Relaxed structures: P63/mmc TaS2(0001) on Fm-3m LaSb(100)

15 cells of TaS2(0001) on 7 of LaSb(100), with [1-210] along [01-3]; the film is strained by +4.2% and +0.2% in the plane and −1.5% along its normal. The learned potential PET-MAD placed the film on the substrate, for up to three pairs of terminations. DFT then relaxed up to 6 Å on each side of the interface, with the rest of the substrate held and the rest of the film rigid, and the same atoms of each slab alone.

The strained slab of P63/mmc TaS2(0001) alone (60 S and 30 Ta atoms), relaxed in r2SCAN+rVV10:
90
Lattice="4.6235 9.2471 0 -13.8706 4.6235 0 0 0 22.4" pbc="T T F"
S -3.813 1.523 6.652
S -0.422 1.831 6.652
S -9.053 3.989 6.652
S -5.662 4.297 6.652
S -2.272 4.606 6.652
S 1.119 4.913 6.652
S -10.903 6.763 6.652
S -7.512 7.071 6.652
S -4.121 7.379 6.652
S -0.73 7.687 6.652
S 2.66 7.996 6.652
S -9.361 9.845 6.652
S -5.97 10.154 6.653
S -2.58 10.462 6.652
S -7.82 12.927 6.652
Ta -2.055 0.705 8.188
Ta -7.295 3.171 8.188
Ta -3.904 3.478 8.188
Ta -0.515 3.787 8.188
Ta -12.535 5.636 8.188
Ta -9.145 5.945 8.188
Ta -5.754 6.253 8.188
Ta -2.364 6.562 8.188
Ta 1.028 6.869 8.188
Ta -10.993 8.719 8.188
Ta -7.603 9.027 8.188
Ta -4.212 9.334 8.188
Ta -0.823 9.643 8.188
Ta -9.453 11.801 8.188
Ta -6.063 12.11 8.188
S -3.816 1.524 9.713
S -0.424 1.832 9.713
S -9.055 3.99 9.713
S -5.664 4.298 9.713
S -2.274 4.607 9.713
S 1.116 4.914 9.713
S -10.905 6.764 9.713
S -7.514 7.072 9.713
S -4.124 7.38 9.714
S -0.733 7.689 9.713
S 2.658 7.997 9.713
S -9.363 9.847 9.713
S -5.973 10.155 9.713
S -2.583 10.463 9.713
S -7.823 12.929 9.713
S -5.669 2.387 12.671
S -2.279 2.695 12.671
S 1.112 3.004 12.671
S -10.909 4.853 12.671
S -7.519 5.161 12.671
S -4.128 5.47 12.671
S -0.738 5.778 12.671
S 2.653 6.086 12.671
S -9.368 7.935 12.671
S -5.978 8.244 12.671
S -2.587 8.552 12.671
S 0.804 8.86 12.671
S 4.194 9.168 12.671
S -7.827 11.018 12.671
S -4.436 11.326 12.671
Ta -2.189 0.738 14.193
Ta -7.429 3.204 14.193
Ta -4.039 3.512 14.193
Ta -0.648 3.82 14.193
Ta -12.669 5.67 14.193
Ta -9.279 5.978 14.193
Ta -5.888 6.286 14.193
Ta -2.497 6.594 14.193
Ta 0.893 6.903 14.193
Ta -11.128 8.752 14.193
Ta -7.737 9.06 14.193
Ta -4.347 9.369 14.193
Ta -0.956 9.677 14.193
Ta -9.587 11.835 14.193
Ta -6.196 12.143 14.193
S -5.673 2.381 15.728
S -2.282 2.689 15.728
S 1.108 2.997 15.728
S -10.913 4.847 15.728
S -7.522 5.155 15.728
S -4.132 5.463 15.728
S -0.741 5.772 15.728
S 2.65 6.08 15.728
S -9.372 7.929 15.728
S -5.981 8.237 15.728
S -2.591 8.546 15.728
S 0.8 8.854 15.728
S 4.191 9.162 15.728
S -7.83 11.012 15.728
S -4.44 11.32 15.728
